Relaxed crystal structures

NaAuSe2 (P21/c), relaxed in r2SCAN+rVV10:
{"group": "P2_1/c", "cell": {"a": 6.95, "b": 8.349, "c": 6.729, "beta": 105.13}, "sites": [["Na", "4e", 0.2321, 0.1309, 0.0136], ["Au", "4e", 0.2795, 0.6302, 0.9918], ["Se", "4e", 0.0799, 0.6663, 0.2512], ["Se", "4e", 0.48, 0.08, 0.714]]}

NaAuSe (Cmcm), no spin, relaxed in r2SCAN+rVV10:
{"group": "Cmcm", "cell": {"a": 5.693, "b": 7.402, "c": 6.821}, "sites": [["Au", "4a", 0, 0, 0], ["Se", "4c", 0, 0.2349, 0.25], ["Na", "4c", 0, 0.6442, 0.25]]}

NaAuSe (Cmme), no spin, relaxed in r2SCAN+rVV10:
{"group": "Cmme", "cell": {"a": 8.501, "b": 7.32, "c": 4.921}, "sites": [["Na", "4a", 0.25, 0, 0], ["Au", "4d", 0, 0, 0.5], ["Se", "4g", 0, 0.25, 0.1761]]}

LiAuSe (Cmme), no spin, relaxed in r2SCAN+rVV10:
{"group": "Cmme", "cell": {"a": 7.266, "b": 6.609, "c": 5.299}, "sites": [["Li", "4a", 0.25, 0, 0], ["Au", "4d", 0, 0, 0.5], ["Se", "4g", 0, 0.25, 0.1635]]}

KNaAu2Se2 (P21/m), relaxed in r2SCAN+rVV10:
{"group": "P2_1/m", "cell": {"a": 4.876, "b": 6.687, "c": 9.931, "beta": 104.03}, "sites": [["Au", "4f", 0.0017, 0.0024, 0.2681], ["Se", "2e", 0.2392, 0.25, 0.1559], ["Se", "2e", 0.2113, 0.25, 0.6126], ["Na", "2e", 0.6379, 0.25, 0.4302], ["K", "2e", 0.6342, 0.25, 0.9251]]}

KNa2Au3Se3 (P21/m), relaxed in r2SCAN+rVV10:
{"group": "P2_1/m", "cell": {"a": 4.802, "b": 6.711, "c": 14.646, "beta": 104.33}, "sites": [["Au", "4f", 0.0063, 0.0023, 0.1836], ["Au", "2c", 0, 0, 0.5], ["Se", "2e", 0.2462, 0.25, 0.1081], ["Se", "2e", 0.231, 0.25, 0.4228], ["Se", "2e", 0.2086, 0.25, 0.7358], ["Na", "2e", 0.6485, 0.25, 0.2953], ["Na", "2e", 0.6325, 0.25, 0.6101], ["K", "2e", 0.6337, 0.25, 0.9492]]}

KNa2Au3Se3 (P21/m), relaxed in r2SCAN:
{"group": "P2_1/m", "cell": {"a": 4.805, "b": 7.041, "c": 14.645, "beta": 103.59}, "sites": [["Au", "4f", 0.0111, 0.0022, 0.1843], ["Au", "2c", 0, 0, 0.5], ["Se", "2e", 0.2371, 0.25, 0.1105], ["Se", "2e", 0.2164, 0.25, 0.4246], ["Se", "2e", 0.1909, 0.25, 0.7377], ["Na", "2e", 0.6437, 0.25, 0.2953], ["Na", "2e", 0.6235, 0.25, 0.6095], ["K", "2e", 0.6304, 0.25, 0.9486]]}
